Relaxed structures: P42/mnm TaO2(100) on P63/mmc Li3P(10-10)

7 cells of TaO2(100) on 3 of Li3P(10-10), with [012] along [0001]; the film is strained by −0.3% and −3.2% in the plane and +2.2% along its normal. The learned potential PET-MAD placed the film on the substrate, for up to three pairs of terminations. DFT then relaxed up to 6 Å on each side of the interface, with the rest of the substrate held and the rest of the film rigid, and the same atoms of each slab alone.

The strained slab of P42/mnm TaO2(100) alone (70 O and 35 Ta atoms), relaxed in r2SCAN+rVV10:
105
Lattice="0 7.5338 0 -12.6631 0 0 0 0 25.6" pbc="T T F"
O -11.574 0.155 6.479
O -4.034 0.918 6.601
O -5.797 6.44 6.586
O -9.192 1.892 6.885
O -2.001 2.922 6.904
O -7.359 4.026 6.898
O -0.241 5.142 6.875
Ta -6.971 5.689 7.848
Ta -10.779 1.214 7.872
Ta -3.568 2.223 7.857
Ta -12.511 6.786 7.924
Ta -8.725 3.318 7.986
Ta -1.531 4.38 7.988
Ta -5.191 0.127 8.073
O -8.888 5.293 8.519
O -5.399 2.098 8.642
O -10.645 3.158 8.618
O -3.458 4.191 8.596
O -1.711 6.306 8.649
O -12.579 1.162 8.684
O -7.142 7.521 8.675
O -9.762 0.398 9.287
O -2.571 1.452 9.293
O -6.133 4.752 9.288
O -11.589 5.798 9.276
O -0.627 3.611 9.434
O -4.241 6.751 9.382
O -7.928 2.494 9.464
Ta -9.765 6.061 10.29
Ta -8.022 0.574 10.405
Ta -0.789 1.704 10.401
Ta -6.077 2.93 10.385
Ta -11.444 4.015 10.366
Ta -4.359 4.885 10.364
Ta -2.427 7.208 10.372
O -6.195 0.99 11.266
O -11.579 2.141 11.268
O -4.272 3.08 11.292
O -9.699 4.206 11.291
O -2.518 5.298 11.266
O -7.934 6.322 11.282
O -0.664 7.432 11.329
O -3.45 0.427 11.869
O -8.868 1.544 11.868
O -1.604 2.653 11.889
O -7.045 3.689 11.896
O -12.469 4.783 11.867
O -5.231 5.839 11.859
O -10.674 6.939 11.861
Ta -5.215 0.141 12.87
Ta -10.642 1.218 12.87
Ta -3.406 2.294 12.87
Ta -8.833 3.37 12.87
Ta -1.597 4.447 12.87
Ta -7.024 5.523 12.87
Ta -12.451 6.599 12.87
O -12.41 0.875 13.896
O -5.173 1.952 13.896
O -10.601 3.028 13.896
O -3.365 4.104 13.896
O -8.792 5.18 13.896
O -1.555 6.257 13.896
O -6.982 7.333 13.896
O -9.724 0.356 14.425
O -2.488 1.433 14.425
O -7.915 2.509 14.425
O -0.679 3.585 14.425
O -6.106 4.661 14.425
O -11.533 5.738 14.425
O -4.297 6.814 14.425
Ta -7.917 0.667 15.38
Ta -0.681 1.743 15.38
Ta -6.109 2.819 15.38
Ta -11.536 3.896 15.38
Ta -4.299 4.972 15.38
Ta -9.726 6.048 15.38
Ta -2.49 7.124 15.38
O -6.09 0.958 16.374
O -11.517 2.034 16.374
O -4.281 3.111 16.374
O -9.708 4.187 16.374
O -2.472 5.263 16.374
O -7.899 6.339 16.374
O -0.663 7.415 16.374
O -3.264 0.312 17.127
O -8.691 1.388 17.127
O -1.455 2.465 17.127
O -6.882 3.541 17.127
O -12.309 4.617 17.127
O -5.073 5.693 17.127
O -10.5 6.77 17.127
Ta -5.168 0.088 17.787
Ta -10.595 1.165 17.787
Ta -3.359 2.241 17.787
Ta -8.786 3.317 17.787
Ta -1.55 4.394 17.787
Ta -6.977 5.47 17.787
Ta -12.404 6.546 17.787
O -11.855 0.38 19.039
O -4.619 1.457 19.039
O -10.046 2.533 19.039
O -2.81 3.609 19.039
O -8.237 4.685 19.039
O -1.001 5.762 19.039
O -6.428 6.838 19.039
